Relaxed structures from a DFT study of an adlayer of atomic Si on Si-terminated MnP-type RhSi(011) (axes b < a < c)

They can include metastable forms and reference structures, such as a clean host or a free molecule. Learned potentials proposed many of the starting structures, and made any amorphous part.

A slab (Rh48Si60), relaxed in rev-vdW-DF2 with the first 48 atoms held:
108
Lattice="13.2151 0 0 -5.5688 11.9845 0 0 0 22.5" pbc="T T F"
Si 12.645 1.027 6
Si 5.431 1.414 6
Si 7.949 4.023 6
Si 0.735 4.41 6
Si 3.253 7.019 6
Si 9.255 7.406 6
Si -1.443 10.016 6
Si 4.559 10.403 6
Rh 10.353 0.718 6.726
Rh 1.421 2.201 6.726
Rh 5.657 3.714 6.726
Rh 9.94 5.197 6.726
Rh 0.961 6.71 6.726
Rh 5.244 8.194 6.726
Rh -3.735 9.707 6.726
Rh 0.548 11.19 6.726
Rh 3.475 0.243 6.992
Rh 7.711 1.756 6.992
Rh -1.221 3.239 6.992
Rh 3.015 4.752 6.992
Rh 7.298 6.235 6.992
Rh -1.681 7.748 6.992
Rh 2.602 9.231 6.992
Rh 6.838 10.744 6.992
Si 3.701 2.543 7.718
Si 9.702 2.93 7.718
Si -0.995 5.539 7.718
Si 5.006 5.926 7.718
Si 7.524 8.535 7.718
Si 0.31 8.922 7.718
Si 2.828 11.531 7.718
Si -4.386 11.918 7.718
Si 0.161 2.173 8.795
Si 6.162 2.559 8.795
Si 8.68 5.169 8.795
Si 1.466 5.556 8.795
Si 3.984 8.165 8.795
Si -3.23 8.552 8.795
Si -0.712 11.161 8.795
Si 5.289 11.548 8.795
Rh 6.848 0.35 9.521
Rh 11.084 1.863 9.521
Rh 2.152 3.346 9.521
Rh 6.388 4.859 9.521
Rh -2.544 6.343 9.521
Rh 1.692 7.856 9.521
Rh 5.975 9.339 9.521
Rh -3.004 10.852 9.521
Rh 7.574 11.921 9.734
Rh 4.228 1.414 9.844
Rh 8.452 2.925 9.773
Rh -0.478 4.386 9.806
Rh 3.748 5.915 9.789
Rh 8.029 7.391 9.828
Rh -0.945 8.915 9.752
Rh 3.357 10.401 9.784
Si 9.121 0.718 10.544
Si 1.951 1.075 10.457
Si 4.409 3.729 10.51
Si 10.479 4.058 10.475
Si -0.249 6.707 10.498
Si 5.751 7.068 10.526
Si 8.244 9.721 10.492
Si 1.094 10.074 10.464
Si 5.627 0.399 11.619
Si 11.58 0.828 11.609
Si 0.916 3.385 11.593
Si 6.948 3.818 11.604
Si 9.415 6.372 11.568
Si 4.724 9.387 11.601
Si -2.495 9.795 11.596
Si 2.27 6.789 11.669
Rh 6.745 10.584 12.21
Rh 7.619 1.6 12.346
Rh -1.773 7.563 12.262
Rh 0.65 1.013 12.429
Rh 2.919 4.562 12.396
Rh 2.421 9.083 12.408
Rh -0.229 10.03 12.428
Rh 3.346 0.061 12.53
Rh -1.321 3.081 12.541
Rh 9.199 4.065 12.487
Rh 4.544 7.125 12.528
Rh 4.947 2.582 12.619
Rh 0.269 5.562 12.614
Rh 7.191 6.088 12.584
Rh 8.752 8.545 12.6
Rh 4.061 11.569 12.65
Si 5.193 4.905 13.146
Si -2.049 5.315 13.239
Si 2.602 2.274 13.265
Si 0.542 7.854 13.341
Si 6.424 8.406 13.349
Si 9.958 1.862 13.417
Si -4.143 10.814 13.407
Si 1.675 11.366 13.402
Si -3.113 7.444 14.305
Si 6.407 1.868 14.428
Si 0.082 2.316 14.368
Si 8.615 5.407 14.41
Si 5.566 10.541 14.351
Si -1.051 11.089 14.415
Si 1.527 4.45 14.451
Si 3.196 9.745 14.616
Si 8.491 2.994 14.848
Si -1.113 8.692 14.768
Si 7.517 11.885 14.766
Si 0.83 11.825 15.703

A slab (Rh48Si60), relaxed in rev-vdW-DF2 with the first 48 atoms held:
108
Lattice="13.2151 0 0 -5.5688 11.9845 0 0 0 22.5" pbc="T T F"
Si 12.645 1.027 6
Si 5.431 1.414 6
Si 7.949 4.023 6
Si 0.735 4.41 6
Si 3.253 7.019 6
Si 9.255 7.406 6
Si -1.443 10.016 6
Si 4.559 10.403 6
Rh 10.353 0.718 6.726
Rh 1.421 2.201 6.726
Rh 5.657 3.714 6.726
Rh 9.94 5.197 6.726
Rh 0.961 6.71 6.726
Rh 5.244 8.194 6.726
Rh -3.735 9.707 6.726
Rh 0.548 11.19 6.726
Rh 3.475 0.243 6.992
Rh 7.711 1.756 6.992
Rh -1.221 3.239 6.992
Rh 3.015 4.752 6.992
Rh 7.298 6.235 6.992
Rh -1.681 7.748 6.992
Rh 2.602 9.231 6.992
Rh 6.838 10.744 6.992
Si 3.701 2.543 7.718
Si 9.702 2.93 7.718
Si -0.995 5.539 7.718
Si 5.006 5.926 7.718
Si 7.524 8.535 7.718
Si 0.31 8.922 7.718
Si 2.828 11.531 7.718
Si -4.386 11.918 7.718
Si 0.161 2.173 8.795
Si 6.162 2.559 8.795
Si 8.68 5.169 8.795
Si 1.466 5.556 8.795
Si 3.984 8.165 8.795
Si -3.23 8.552 8.795
Si -0.712 11.161 8.795
Si 5.289 11.548 8.795
Rh 6.848 0.35 9.521
Rh 11.084 1.863 9.521
Rh 2.152 3.346 9.521
Rh 6.388 4.859 9.521
Rh -2.544 6.343 9.521
Rh 1.692 7.856 9.521
Rh 5.975 9.339 9.521
Rh -3.004 10.852 9.521
Rh 4.236 1.409 9.752
Rh 8.454 2.938 9.786
Rh -0.468 4.408 9.753
Rh 3.761 5.913 9.783
Rh 8.049 7.411 9.818
Rh -0.948 8.891 9.775
Rh 3.343 10.399 9.809
Rh 7.576 11.916 9.78
Si 9.079 0.737 10.546
Si 1.951 1.08 10.495
Si 4.447 3.7 10.497
Si 10.448 4.093 10.503
Si -0.272 6.701 10.459
Si 5.761 7.068 10.513
Si 8.255 9.722 10.49
Si 1.039 10.075 10.553
Si -2.394 9.782 11.54
Si 11.587 0.789 11.591
Si 0.966 3.366 11.599
Si 9.456 6.368 11.583
Si 2.28 6.781 11.55
Si 4.761 9.396 11.588
Si 5.642 0.451 11.675
Si 6.963 3.772 11.699
Rh 3.307 0.135 12.237
Rh -1.328 3.13 12.23
Rh 2.929 4.574 12.324
Rh 6.817 10.581 12.345
Rh 7.721 1.547 12.394
Rh 7.187 6.133 12.443
Rh -1.76 7.548 12.403
Rh 2.464 9.089 12.423
Rh 4.953 2.622 12.512
Rh 0.291 5.586 12.509
Rh 0.635 1.083 12.55
Rh 9.218 4.098 12.628
Rh 8.873 8.577 12.577
Rh 4.135 11.513 12.618
Rh 4.501 7.127 12.655
Rh -0.208 10.083 12.695
Si 0.531 7.886 13.181
Si 6.566 8.353 13.195
Si 1.801 11.329 13.187
Si 2.626 2.152 13.279
Si 5.174 4.858 13.35
Si 9.963 1.913 13.425
Si -1.989 5.287 13.36
Si -4.071 10.919 13.415
Si -2.122 9.628 14.206
Si 2.774 7.431 14.326
Si 12.199 1.962 14.373
Si 1.798 5.159 14.448
Si 8.619 5.515 14.438
Si -3.162 7.485 14.439
Si 5.412 10.497 14.369
Si 3.6 3.55 14.825
Si -0.464 4.249 14.79
Si 6.372 6.12 14.936
Si 7.426 11.704 14.854
Si 4.973 8.131 15.063

A slab (Rh48Si60), relaxed in rev-vdW-DF2 with the first 48 atoms held:
108
Lattice="13.2151 0 0 -5.5688 11.9845 0 0 0 22.5" pbc="T T F"
Si 12.645 1.027 6
Si 5.431 1.414 6
Si 7.949 4.023 6
Si 0.735 4.41 6
Si 3.253 7.019 6
Si 9.255 7.406 6
Si -1.443 10.016 6
Si 4.559 10.403 6
Rh 10.353 0.718 6.726
Rh 1.421 2.201 6.726
Rh 5.657 3.714 6.726
Rh 9.94 5.197 6.726
Rh 0.961 6.71 6.726
Rh 5.244 8.194 6.726
Rh -3.735 9.707 6.726
Rh 0.548 11.19 6.726
Rh 3.475 0.243 6.992
Rh 7.711 1.756 6.992
Rh -1.221 3.239 6.992
Rh 3.015 4.752 6.992
Rh 7.298 6.235 6.992
Rh -1.681 7.748 6.992
Rh 2.602 9.231 6.992
Rh 6.838 10.744 6.992
Si 3.701 2.543 7.718
Si 9.702 2.93 7.718
Si -0.995 5.539 7.718
Si 5.006 5.926 7.718
Si 7.524 8.535 7.718
Si 0.31 8.922 7.718
Si 2.828 11.531 7.718
Si -4.386 11.918 7.718
Si 0.161 2.173 8.795
Si 6.162 2.559 8.795
Si 8.68 5.169 8.795
Si 1.466 5.556 8.795
Si 3.984 8.165 8.795
Si -3.23 8.552 8.795
Si -0.712 11.161 8.795
Si 5.289 11.548 8.795
Rh 6.848 0.35 9.521
Rh 11.084 1.863 9.521
Rh 2.152 3.346 9.521
Rh 6.388 4.859 9.521
Rh -2.544 6.343 9.521
Rh 1.692 7.856 9.521
Rh 5.975 9.339 9.521
Rh -3.004 10.852 9.521
Rh 4.235 1.408 9.751
Rh 8.453 2.936 9.782
Rh -0.469 4.407 9.754
Rh 3.762 5.917 9.79
Rh 8.051 7.41 9.817
Rh -0.95 8.889 9.78
Rh 3.346 10.402 9.781
Rh 7.574 11.915 9.778
Si 9.08 0.733 10.541
Si 1.949 1.078 10.49
Si 4.45 3.697 10.496
Si 10.445 4.093 10.504
Si -0.278 6.699 10.475
Si 5.764 7.067 10.507
Si 8.252 9.721 10.489
Si 1.04 10.08 10.531
Si -2.407 9.764 11.537
Si 11.578 0.782 11.59
Si 0.954 3.361 11.594
Si 9.461 6.366 11.588
Si 2.252 6.762 11.553
Si 4.75 9.392 11.58
Si 5.633 0.441 11.674
Si 6.962 3.76 11.699
Rh 3.296 0.122 12.229
Rh -1.333 3.124 12.232
Rh 2.927 4.553 12.308
Rh 2.446 9.103 12.315
Rh 6.808 10.57 12.34
Rh 7.717 1.536 12.384
Rh 7.177 6.127 12.437
Rh -1.756 7.542 12.428
Rh 0.625 1.072 12.541
Rh 4.95 2.607 12.513
Rh 0.299 5.581 12.517
Rh 9.216 4.096 12.631
Rh 4.471 7.111 12.629
Rh 8.866 8.566 12.575
Rh 4.129 11.509 12.617
Rh -0.222 10.071 12.671
Si 0.551 7.901 13.246
Si 6.546 8.341 13.18
Si 1.796 11.304 13.172
Si 2.613 2.143 13.264
Si 5.168 4.852 13.334
Si 9.95 1.906 13.425
Si -1.986 5.282 13.366
Si -4.083 10.908 13.408
Si -2.118 9.633 14.194
Si 2.71 7.364 14.32
Si 12.182 1.941 14.369
Si 8.607 5.52 14.434
Si 5.397 10.474 14.362
Si 1.827 5.066 14.463
Si -3.169 7.493 14.453
Si 3.647 3.482 14.818
Si -0.459 4.219 14.777
Si 7.411 11.682 14.844
Si 6.351 6.115 14.928
Si 4.922 8.11 15.02

A slab (Rh48Si60), relaxed in rev-vdW-DF2 with the first 48 atoms held:
108
Lattice="13.2151 0 0 -5.5688 11.9845 0 0 0 22.5" pbc="T T F"
Si 12.645 1.027 6
Si 5.431 1.414 6
Si 7.949 4.023 6
Si 0.735 4.41 6
Si 3.253 7.019 6
Si 9.255 7.406 6
Si -1.443 10.016 6
Si 4.559 10.403 6
Rh 10.353 0.718 6.726
Rh 1.421 2.201 6.726
Rh 5.657 3.714 6.726
Rh 9.94 5.197 6.726
Rh 0.961 6.71 6.726
Rh 5.244 8.194 6.726
Rh -3.735 9.707 6.726
Rh 0.548 11.19 6.726
Rh 3.475 0.243 6.992
Rh 7.711 1.756 6.992
Rh -1.221 3.239 6.992
Rh 3.015 4.752 6.992
Rh 7.298 6.235 6.992
Rh -1.681 7.748 6.992
Rh 2.602 9.231 6.992
Rh 6.838 10.744 6.992
Si 3.701 2.543 7.718
Si 9.702 2.93 7.718
Si -0.995 5.539 7.718
Si 5.006 5.926 7.718
Si 7.524 8.535 7.718
Si 0.31 8.922 7.718
Si 2.828 11.531 7.718
Si -4.386 11.918 7.718
Si 0.161 2.173 8.795
Si 6.162 2.559 8.795
Si 8.68 5.169 8.795
Si 1.466 5.556 8.795
Si 3.984 8.165 8.795
Si -3.23 8.552 8.795
Si -0.712 11.161 8.795
Si 5.289 11.548 8.795
Rh 6.848 0.35 9.521
Rh 11.084 1.863 9.521
Rh 2.152 3.346 9.521
Rh 6.388 4.859 9.521
Rh -2.544 6.343 9.521
Rh 1.692 7.856 9.521
Rh 5.975 9.339 9.521
Rh -3.004 10.852 9.521
Rh 3.751 5.922 9.745
Rh 4.212 1.408 9.847
Rh 8.449 2.917 9.773
Rh -0.472 4.397 9.79
Rh 8.03 7.393 9.82
Rh -0.948 8.915 9.751
Rh 3.355 10.393 9.778
Rh 7.582 11.927 9.76
Si 9.121 0.705 10.546
Si 4.426 3.73 10.492
Si 10.466 4.067 10.462
Si -0.245 6.707 10.519
Si 5.748 7.066 10.512
Si 8.244 9.722 10.494
Si 1.088 10.069 10.463
Si 1.932 1.053 10.553
Si 0.935 3.385 11.535
Si 5.612 0.392 11.615
Si 11.579 0.79 11.595
Si 6.957 3.801 11.602
Si 9.411 6.379 11.568
Si 4.721 9.374 11.602
Si -2.495 9.813 11.595
Si 2.248 6.766 11.661
Rh 2.987 4.549 12.238
Rh 6.764 10.591 12.236
Rh 7.625 1.581 12.342
Rh -1.779 7.572 12.266
Rh -1.352 3.074 12.361
Rh 2.402 9.07 12.385
Rh -0.245 10.032 12.429
Rh 9.201 4.051 12.513
Rh 4.53 7.106 12.494
Rh 3.332 0.083 12.603
Rh 0.646 1.131 12.597
Rh 4.973 2.565 12.625
Rh 0.256 5.532 12.627
Rh 7.188 6.08 12.555
Rh 8.754 8.553 12.598
Rh 4.068 11.552 12.641
Si 5.179 4.899 13.122
Si -2.056 5.327 13.214
Si 2.664 2.342 13.313
Si 0.548 7.825 13.345
Si 6.428 8.342 13.339
Si -4.141 10.829 13.397
Si 1.675 11.36 13.365
Si 9.966 1.841 13.498
Si 0.699 3.612 14.14
Si -3.111 7.461 14.312
Si 6.429 1.848 14.432
Si 8.607 5.442 14.397
Si 5.442 10.28 14.355
Si -1 11.076 14.445
Si 12.253 1.96 14.562
Si 3.035 9.734 14.653
Si 7.322 11.638 14.67
Si -1.096 8.682 14.773
Si 8.459 3.051 14.87
Si 0.903 11.793 15.713

A slab (Rh48Si64), relaxed in rev-vdW-DF2 with the first 48 atoms held:
112
Lattice="13.2151 0 0 -5.5688 11.9845 0 0 0 22.5" pbc="T T F"
Si 12.645 1.027 6
Si 5.431 1.414 6
Si 7.949 4.023 6
Si 0.735 4.41 6
Si 3.253 7.019 6
Si 9.255 7.406 6
Si -1.443 10.016 6
Si 4.559 10.403 6
Rh 10.353 0.718 6.726
Rh 1.421 2.201 6.726
Rh 5.657 3.714 6.726
Rh 9.94 5.197 6.726
Rh 0.961 6.71 6.726
Rh 5.244 8.194 6.726
Rh -3.735 9.707 6.726
Rh 0.548 11.19 6.726
Rh 3.475 0.243 6.992
Rh 7.711 1.756 6.992
Rh -1.221 3.239 6.992
Rh 3.015 4.752 6.992
Rh 7.298 6.235 6.992
Rh -1.681 7.748 6.992
Rh 2.602 9.231 6.992
Rh 6.838 10.744 6.992
Si 3.701 2.543 7.718
Si 9.702 2.93 7.718
Si -0.995 5.539 7.718
Si 5.006 5.926 7.718
Si 7.524 8.535 7.718
Si 0.31 8.922 7.718
Si 2.828 11.531 7.718
Si -4.386 11.918 7.718
Si 0.161 2.173 8.795
Si 6.162 2.559 8.795
Si 8.68 5.169 8.795
Si 1.466 5.556 8.795
Si 3.984 8.165 8.795
Si -3.23 8.552 8.795
Si -0.712 11.161 8.795
Si 5.289 11.548 8.795
Rh 6.848 0.35 9.521
Rh 11.084 1.863 9.521
Rh 2.152 3.346 9.521
Rh 6.388 4.859 9.521
Rh -2.544 6.343 9.521
Rh 1.692 7.856 9.521
Rh 5.975 9.339 9.521
Rh -3.004 10.852 9.521
Rh 4.242 1.413 9.788
Rh 8.441 2.92 9.778
Rh -0.468 4.407 9.788
Rh 3.75 5.907 9.777
Rh 8.023 7.388 9.85
Rh -0.942 8.918 9.774
Rh 3.361 10.401 9.792
Rh 7.577 11.912 9.752
Si 10.451 4.09 10.432
Si 1.963 1.075 10.45
Si 4.42 3.737 10.495
Si -0.267 6.727 10.497
Si 8.241 9.708 10.495
Si 1.086 10.064 10.501
Si 9.099 0.714 10.55
Si 5.742 7.035 10.597
Si 5.627 0.363 11.61
Si 11.594 0.767 11.566
Si 0.939 3.372 11.581
Si 6.9 3.831 11.645
Si 9.41 6.379 11.585
Si 2.288 6.786 11.561
Si 4.752 9.341 11.613
Si -2.472 9.758 11.611
Rh 3.292 0.075 12.343
Rh -1.373 3.078 12.31
Rh -1.774 7.561 12.303
Rh 6.76 10.574 12.263
Rh 7.631 1.58 12.393
Rh 4.945 2.527 12.449
Rh 2.906 4.543 12.395
Rh 2.452 9.088 12.39
Rh 0.647 1.075 12.453
Rh 9.184 4.061 12.464
Rh 0.287 5.553 12.469
Rh -0.219 10.03 12.516
Rh 7.183 6.078 12.637
Rh 8.756 8.545 12.622
Rh 4.119 11.561 12.645
Rh 4.491 7.071 12.653
Si -2.014 5.292 13.19
Si 9.997 1.882 13.34
Si 2.72 2.229 13.319
Si 1.72 11.355 13.278
Si 5.212 4.856 13.419
Si 0.651 7.772 13.433
Si 6.433 8.354 13.422
Si -4.159 10.829 13.381
Si 2.348 6.116 14.231
Si -0.255 2.426 14.281
Si -3.102 7.442 14.328
Si 8.7 5.384 14.401
Si 5.546 10.38 14.434
Si 3.12 9.852 14.642
Si 7.335 11.973 14.613
Si 6.891 1.71 14.723
Si 3.007 0.074 14.807
Si 1.64 3.862 14.794
Si -0.609 10.781 14.826
Si 5.005 3.047 14.922
Si -1.009 8.463 14.913
Si 8.839 3.026 15.005
Si 1.445 11.511 15.754
Si 2.999 2.263 15.954

A slab (Rh48Si64), relaxed in rev-vdW-DF2 with the first 48 atoms held:
112
Lattice="13.2151 0 0 -5.5688 11.9845 0 0 0 22.5" pbc="T T F"
Si 12.645 1.027 6
Si 5.431 1.414 6
Si 7.949 4.023 6
Si 0.735 4.41 6
Si 3.253 7.019 6
Si 9.255 7.406 6
Si -1.443 10.016 6
Si 4.559 10.403 6
Rh 10.353 0.718 6.726
Rh 1.421 2.201 6.726
Rh 5.657 3.714 6.726
Rh 9.94 5.197 6.726
Rh 0.961 6.71 6.726
Rh 5.244 8.194 6.726
Rh -3.735 9.707 6.726
Rh 0.548 11.19 6.726
Rh 3.475 0.243 6.992
Rh 7.711 1.756 6.992
Rh -1.221 3.239 6.992
Rh 3.015 4.752 6.992
Rh 7.298 6.235 6.992
Rh -1.681 7.748 6.992
Rh 2.602 9.231 6.992
Rh 6.838 10.744 6.992
Si 3.701 2.543 7.718
Si 9.702 2.93 7.718
Si -0.995 5.539 7.718
Si 5.006 5.926 7.718
Si 7.524 8.535 7.718
Si 0.31 8.922 7.718
Si 2.828 11.531 7.718
Si -4.386 11.918 7.718
Si 0.161 2.173 8.795
Si 6.162 2.559 8.795
Si 8.68 5.169 8.795
Si 1.466 5.556 8.795
Si 3.984 8.165 8.795
Si -3.23 8.552 8.795
Si -0.712 11.161 8.795
Si 5.289 11.548 8.795
Rh 6.848 0.35 9.521
Rh 11.084 1.863 9.521
Rh 2.152 3.346 9.521
Rh 6.388 4.859 9.521
Rh -2.544 6.343 9.521
Rh 1.692 7.856 9.521
Rh 5.975 9.339 9.521
Rh -3.004 10.852 9.521
Rh 4.236 1.402 9.827
Rh 8.445 2.918 9.781
Rh -0.461 4.41 9.786
Rh 3.751 5.911 9.78
Rh 8.037 7.397 9.806
Rh -0.947 8.913 9.761
Rh 3.357 10.4 9.816
Rh 7.586 11.923 9.793
Si 9.097 0.727 10.544
Si 1.957 1.085 10.517
Si 4.427 3.728 10.495
Si 10.468 4.077 10.454
Si -0.274 6.726 10.473
Si 5.756 7.066 10.512
Si 8.231 9.714 10.475
Si 1.076 10.072 10.506
Si 11.607 0.778 11.583
Si 0.975 3.367 11.614
Si 6.907 3.756 11.626
Si 9.424 6.323 11.553
Si 2.243 6.759 11.563
Si 4.744 9.376 11.61
Si -2.446 9.763 11.575
Si 5.669 0.361 11.674
Rh -1.36 3.075 12.285
Rh -1.811 7.534 12.301
Rh 7.651 1.567 12.43
Rh 2.915 4.58 12.379
Rh 7.165 6.041 12.435
Rh 2.441 9.042 12.396
Rh 6.776 10.578 12.372
Rh 3.303 0.067 12.463
Rh 4.932 2.53 12.488
Rh 9.207 4.055 12.502
Rh 0.247 5.558 12.503
Rh -0.235 10.022 12.502
Rh 0.67 1.119 12.567
Rh 4.51 7.096 12.628
Rh 8.752 8.498 12.554
Rh 4.104 11.535 12.629
Si -4.165 10.756 13.201
Si 6.517 8.257 13.339
Si 2.732 2.304 13.431
Si 5.218 4.909 13.371
Si -2.052 5.274 13.376
Si 0.499 7.838 13.367
Si 9.999 1.853 13.452
Si 1.813 11.23 13.453
Si -3.215 7.4 14.318
Si 2.917 7.638 14.349
Si -0.692 2.175 14.37
Si 1.8 5.412 14.367
Si 8.482 5.399 14.372
Si 5.296 10.424 14.372
Si 6.372 1.862 14.573
Si -1.158 11.024 14.577
Si 7.345 11.803 14.733
Si -1.208 8.618 14.791
Si 2.289 0.296 14.94
Si 8.484 2.992 14.869
Si 4.502 3.354 14.985
Si -0.399 4.502 14.967
Si 5.115 8.105 15.299
Si 0.867 11.715 15.59

A slab (Rh48Si64), relaxed in rev-vdW-DF2 with the first 48 atoms held:
112
Lattice="13.2151 0 0 -5.5688 11.9845 0 0 0 22.5" pbc="T T F"
Si 12.645 1.027 6
Si 5.431 1.414 6
Si 7.949 4.023 6
Si 0.735 4.41 6
Si 3.253 7.019 6
Si 9.255 7.406 6
Si -1.443 10.016 6
Si 4.559 10.403 6
Rh 10.353 0.718 6.726
Rh 1.421 2.201 6.726
Rh 5.657 3.714 6.726
Rh 9.94 5.197 6.726
Rh 0.961 6.71 6.726
Rh 5.244 8.194 6.726
Rh -3.735 9.707 6.726
Rh 0.548 11.19 6.726
Rh 3.475 0.243 6.992
Rh 7.711 1.756 6.992
Rh -1.221 3.239 6.992
Rh 3.015 4.752 6.992
Rh 7.298 6.235 6.992
Rh -1.681 7.748 6.992
Rh 2.602 9.231 6.992
Rh 6.838 10.744 6.992
Si 3.701 2.543 7.718
Si 9.702 2.93 7.718
Si -0.995 5.539 7.718
Si 5.006 5.926 7.718
Si 7.524 8.535 7.718
Si 0.31 8.922 7.718
Si 2.828 11.531 7.718
Si -4.386 11.918 7.718
Si 0.161 2.173 8.795
Si 6.162 2.559 8.795
Si 8.68 5.169 8.795
Si 1.466 5.556 8.795
Si 3.984 8.165 8.795
Si -3.23 8.552 8.795
Si -0.712 11.161 8.795
Si 5.289 11.548 8.795
Rh 6.848 0.35 9.521
Rh 11.084 1.863 9.521
Rh 2.152 3.346 9.521
Rh 6.388 4.859 9.521
Rh -2.544 6.343 9.521
Rh 1.692 7.856 9.521
Rh 5.975 9.339 9.521
Rh -3.004 10.852 9.521
Rh 4.219 1.412 9.8
Rh 8.451 2.921 9.818
Rh -0.462 4.411 9.782
Rh 3.76 5.921 9.791
Rh 8.033 7.393 9.82
Rh -0.946 8.912 9.786
Rh 3.364 10.403 9.814
Rh 7.586 11.903 9.798
Si 1.928 1.09 10.525
Si 4.434 3.728 10.489
Si 10.464 4.098 10.456
Si -0.269 6.72 10.491
Si 5.774 7.062 10.53
Si 8.239 9.701 10.518
Si 1.078 10.074 10.482
Si 9.119 0.709 10.562
Si 11.655 0.803 11.544
Si 5.645 0.411 11.571
Si 0.969 3.405 11.618
Si 6.931 3.821 11.617
Si 9.451 6.382 11.59
Si 2.261 6.769 11.573
Si 4.816 9.386 11.614
Si -2.471 9.782 11.598
Rh -1.362 3.097 12.271
Rh 3.331 0.113 12.371
Rh 2.956 4.571 12.361
Rh -1.8 7.554 12.38
Rh 2.497 9.086 12.374
Rh 7.668 1.595 12.451
Rh 4.979 2.56 12.543
Rh 9.217 4.097 12.537
Rh 7.181 6.066 12.535
Rh -0.193 10.076 12.518
Rh 6.784 10.634 12.45
Rh 0.244 5.572 12.55
Rh 4.535 7.102 12.602
Rh 8.764 8.552 12.595
Rh 0.681 1.163 12.682
Rh 4.171 11.585 12.677
Si -4.172 10.807 13.334
Si 1.782 11.304 13.331
Si 9.979 1.944 13.435
Si 2.724 2.271 13.418
Si 5.22 4.909 13.368
Si -2.05 5.321 13.363
Si 0.52 7.886 13.367
Si 6.48 8.296 13.541
Si 11.721 0.221 14.271
Si 2.953 7.677 14.337
Si 6.186 1.518 14.367
Si -0.542 2.394 14.378
Si 1.752 5.522 14.447
Si -2.924 8.077 14.409
Si -0.825 11.444 14.428
Si 8.149 5.024 14.454
Si 5.416 10.095 14.716
Si 2.439 0.195 14.894
Si 3.613 3.961 14.869
Si 3.033 10.001 14.883
Si 8.256 2.663 14.99
Si -0.803 9.064 15.023
Si -0.487 4.739 15.098
Si 8.162 7.306 15.178

A slab (Rh48Si68), relaxed in rev-vdW-DF2 with the first 48 atoms held:
116
Lattice="13.2151 0 0 -5.5688 11.9845 0 0 0 22.5" pbc="T T F"
Si 12.645 1.027 6
Si 5.431 1.414 6
Si 7.949 4.023 6
Si 0.735 4.41 6
Si 3.253 7.019 6
Si 9.255 7.406 6
Si -1.443 10.016 6
Si 4.559 10.403 6
Rh 10.353 0.718 6.726
Rh 1.421 2.201 6.726
Rh 5.657 3.714 6.726
Rh 9.94 5.197 6.726
Rh 0.961 6.71 6.726
Rh 5.244 8.194 6.726
Rh -3.735 9.707 6.726
Rh 0.548 11.19 6.726
Rh 3.475 0.243 6.992
Rh 7.711 1.756 6.992
Rh -1.221 3.239 6.992
Rh 3.015 4.752 6.992
Rh 7.298 6.235 6.992
Rh -1.681 7.748 6.992
Rh 2.602 9.231 6.992
Rh 6.838 10.744 6.992
Si 3.701 2.543 7.718
Si 9.702 2.93 7.718
Si -0.995 5.539 7.718
Si 5.006 5.926 7.718
Si 7.524 8.535 7.718
Si 0.31 8.922 7.718
Si 2.828 11.531 7.718
Si -4.386 11.918 7.718
Si 0.161 2.173 8.795
Si 6.162 2.559 8.795
Si 8.68 5.169 8.795
Si 1.466 5.556 8.795
Si 3.984 8.165 8.795
Si -3.23 8.552 8.795
Si -0.712 11.161 8.795
Si 5.289 11.548 8.795
Rh 6.848 0.35 9.521
Rh 11.084 1.863 9.521
Rh 2.152 3.346 9.521
Rh 6.388 4.859 9.521
Rh -2.544 6.343 9.521
Rh 1.692 7.856 9.521
Rh 5.975 9.339 9.521
Rh -3.004 10.852 9.521
Rh 7.578 11.916 9.749
Rh 4.219 1.399 9.785
Rh 8.463 2.945 9.817
Rh -0.472 4.391 9.805
Rh 3.752 5.915 9.785
Rh 8.036 7.386 9.785
Rh -0.939 8.927 9.772
Rh 3.359 10.393 9.769
Si 9.116 0.717 10.477
Si 1.933 1.06 10.517
Si 4.421 3.734 10.483
Si 10.463 4.074 10.547
Si -0.284 6.716 10.498
Si 8.235 9.7 10.485
Si 1.086 10.062 10.468
Si 5.784 7.031 10.589
Si 2.25 6.75 11.526
Si 5.581 0.346 11.591
Si 11.651 0.803 11.579
Si 0.963 3.335 11.613
Si 9.438 6.397 11.615
Si 4.743 9.315 11.579
Si -2.504 9.731 11.599
Si 6.954 3.848 11.671
Rh 7.59 1.546 12.305
Rh -1.712 7.577 12.304
Rh 2.422 9.08 12.312
Rh 6.739 10.588 12.275
Rh 3.287 0.052 12.39
Rh 4.965 2.516 12.419
Rh 2.939 4.525 12.408
Rh -1.323 3.104 12.478
Rh 0.346 5.542 12.484
Rh 7.159 6.117 12.49
Rh 8.73 8.537 12.541
Rh -0.239 10.049 12.481
Rh 4.061 11.515 12.529
Rh 0.666 1.096 12.559
Rh 4.439 7.067 12.63
Rh 9.236 4.105 12.666
Si 9.894 1.827 13.121
Si -1.977 5.421 13.242
Si 1.703 11.328 13.241
Si 2.727 2.236 13.318
Si 0.615 7.808 13.34
Si -4.19 10.845 13.269
Si 5.284 4.897 13.372
Si 6.349 8.306 13.469
Si 2.573 6.393 14.169
Si 5.457 10.38 14.362
Si 3.14 9.806 14.552
Si 7.195 1.654 14.738
Si -0.323 4.191 14.669
Si 7.175 11.928 14.661
Si 11.708 2.139 14.804
Si 5.302 3.08 14.836
Si 2.058 4.127 14.794
Si -1.359 8.235 14.771
Si -3.71 8.794 14.849
Si 3.26 0.116 14.88
Si 9.293 5.215 14.883
Si 7.852 7.115 14.901
Si -0.491 10.574 14.895
Si 9.233 2.855 15.255
Si -1.754 5.881 15.723
Si 1.581 11.396 15.715
Si -4.156 10.946 15.827
Si 3.305 2.353 15.901
